Relaxed surfaces of Sr4O5 (P4/mmm)

Miller indices refer to the conventional cell with roughly a = 3.6 Å, c = 11.4 Å. A slab's termination, or an adsorbate's site, needn't be the most stable one. Unless it was free, the lattice is the bulk crystal's, which may come from another functional.

A (001) slab (5 O and 4 Sr atoms), relaxed in r2SCAN with the first 4 atoms held:
9
Lattice="3.5993 0 0 0 3.5993 0 0 0 24.4365" pbc="T T F"
O 0 0 11.551
Sr 1.8 1.8 11.581
Sr 0 0 14.144
O 1.8 1.8 14.144
O 1.8 1.8 7.706
Sr 0 0 8.587
O 1.8 1.8 9.194
O 0 0 16.651
Sr 1.8 1.8 16.708

A (110) slab (25 O and 20 Sr atoms), relaxed in r2SCAN with the first 9 atoms held:
45
Lattice="5.0902 0 0 0 11.4188 0 0 0 25.5803" pbc="T T F"
Sr 2.545 0 12.79
O 0 0.734 12.79
Sr 0 3.147 12.79
O 2.545 3.116 12.79
O 0 5.709 12.79
Sr 2.545 5.709 12.79
Sr 0 8.272 12.79
O 2.545 8.302 12.79
O 0 10.685 12.79
Sr 0 3.166 7.75
O 0 5.709 7.742
Sr 2.545 5.709 7.65
Sr 0 8.253 7.75
Sr 2.545 0 7.792
O 0 0.736 7.836
O 2.545 3.128 7.755
O 2.545 8.291 7.755
O 0 10.682 7.836
O 0 3.139 10.221
Sr 2.545 3.154 10.24
Sr 0 5.709 10.234
O 2.545 5.709 10.198
O 0 8.28 10.221
Sr 2.545 8.265 10.24
Sr 0 0 10.26
O 2.545 0.735 10.265
O 2.545 10.684 10.265
Sr 0 0 15.32
O 2.545 0.735 15.315
Sr 2.545 3.154 15.341
Sr 0 5.709 15.346
Sr 2.545 8.265 15.341
O 2.545 10.684 15.315
O 0 3.139 15.359
O 2.545 5.709 15.382
O 0 8.28 15.359
O 0 0.736 17.744
O 0 10.682 17.744
Sr 2.545 0 17.788
O 2.545 3.128 17.825
Sr 0 3.166 17.83
O 0 5.709 17.838
Sr 0 8.253 17.83
O 2.545 8.291 17.825
Sr 2.545 5.709 17.93

A (111) slab (50 O and 40 Sr atoms), relaxed in r2SCAN with the first 32 atoms held:
90
Lattice="5.0902 0 0 0 23.398 0 0 0 27.8206" pbc="T T F"
Sr 0 7.52 11.984
O 2.545 7.55 11.99
O 0 19.249 11.99
Sr 2.545 19.219 11.984
O 0 9.875 12.509
O 2.545 21.574 12.509
Sr 2.545 10.592 12.668
Sr 0 22.291 12.668
O 0 11.308 12.828
O 2.545 23.007 12.828
O 0 1.934 13.346
O 2.545 13.633 13.346
Sr 2.545 1.964 13.353
Sr 0 13.663 13.353
Sr 0 4.465 13.91
O 2.545 4.465 13.91
O 0 16.164 13.91
Sr 2.545 16.164 13.91
O 0 6.996 14.474
Sr 2.545 6.967 14.468
Sr 0 18.666 14.468
O 2.545 18.695 14.474
O 2.545 9.321 14.993
O 0 21.02 14.993
Sr 0 10.038 15.152
Sr 2.545 21.737 15.152
O 2.545 10.755 15.312
O 0 22.454 15.312
Sr 0 1.41 15.837
O 2.545 1.381 15.83
O 0 13.08 15.83
Sr 2.545 13.109 15.837
Sr 0 0.645 7.895
O 2.545 0.559 8.045
Sr 0 15.069 8.235
O 2.545 15.121 8.389
O 0 2.973 8.454
Sr 2.545 3.002 8.517
Sr 0 5.546 8.916
Sr 2.545 17.43 8.946
O 2.545 5.554 8.974
O 0 17.397 8.984
Sr 2.545 7.973 9.534
Sr 0 19.79 9.536
O 0 8.118 9.555
O 2.545 19.942 9.596
O 0 22.173 9.774
O 0 13.278 9.896
Sr 2.545 22.574 9.999
O 2.545 10.254 10.088
Sr 0 10.75 10.12
O 0 0.103 10.408
O 2.545 11.657 10.505
Sr 2.545 14.049 10.586
O 0 14.483 10.76
O 2.545 2.648 10.912
Sr 0 2.504 10.951
O 0 5.044 11.373
Sr 2.545 5.041 11.44
Sr 0 16.802 11.43
O 2.545 16.781 11.383
O 0 3.887 16.448
Sr 2.545 3.89 16.381
Sr 0 15.526 16.391
O 2.545 15.548 16.438
O 2.545 6.283 16.909
Sr 0 6.427 16.87
O 0 17.846 17.061
Sr 2.545 18.279 17.234
O 2.545 20.672 17.316
O 0 8.827 17.413
Sr 0 21.579 17.701
O 2.545 22.074 17.732
Sr 2.545 9.754 17.821
O 0 19.051 17.925
O 0 10.156 18.047
O 2.545 12.386 18.224
O 0 0.813 18.266
Sr 2.545 0.957 18.286
Sr 0 12.539 18.285
O 2.545 3.377 18.847
O 0 14.931 18.836
Sr 0 3.384 18.905
Sr 2.545 14.898 18.875
Sr 2.545 5.929 19.304
O 0 5.958 19.367
O 2.545 17.207 19.432
Sr 0 17.259 19.586
O 2.545 8.371 19.776
Sr 0 8.286 19.925

A (112) slab (25 O and 20 Sr atoms), relaxed in r2SCAN with the first 15 atoms held:
45
Lattice="5.0902 0 0 0 12.5019 0 0 0 26.8098" pbc="T T F"
O 0 10.064 11.379
O 0 5.511 12.136
Sr 2.545 5.483 12.124
O 2.545 12.24 12.349
Sr 0 12.267 12.361
O 2.545 7.686 13.106
O 0 2.106 13.405
Sr 2.545 2.106 13.405
Sr 0 8.357 13.405
O 2.545 9.028 13.704
Sr 0 4.447 14.448
O 2.545 4.474 14.461
O 0 11.203 14.674
Sr 2.545 11.231 14.686
O 0 6.65 15.431
Sr 0 2.074 7.726
O 2.545 2.107 7.837
O 2.545 9.734 8.5
O 0 4.218 8.842
Sr 2.545 4.309 8.765
Sr 0 10.76 8.981
O 2.545 11.017 9.256
O 0 0.668 9.764
Sr 0 6.499 9.844
O 2.545 6.577 9.941
Sr 2.545 0.792 9.96
O 0 8.746 10.713
Sr 2.545 9.094 10.879
O 2.545 3.164 11.049
Sr 0 3.165 11.093
Sr 0 1.047 15.717
O 2.545 1.048 15.76
Sr 2.545 7.62 15.93
O 0 7.968 16.096
Sr 2.545 3.42 16.85
O 2.545 10.137 16.869
O 0 3.544 17.046
Sr 0 10.215 16.966
O 2.545 5.697 17.554
Sr 0 5.954 17.829
Sr 2.545 12.405 18.045
O 0 12.497 17.968
O 2.545 6.98 18.31
O 2.545 2.105 18.972
Sr 0 2.139 19.084
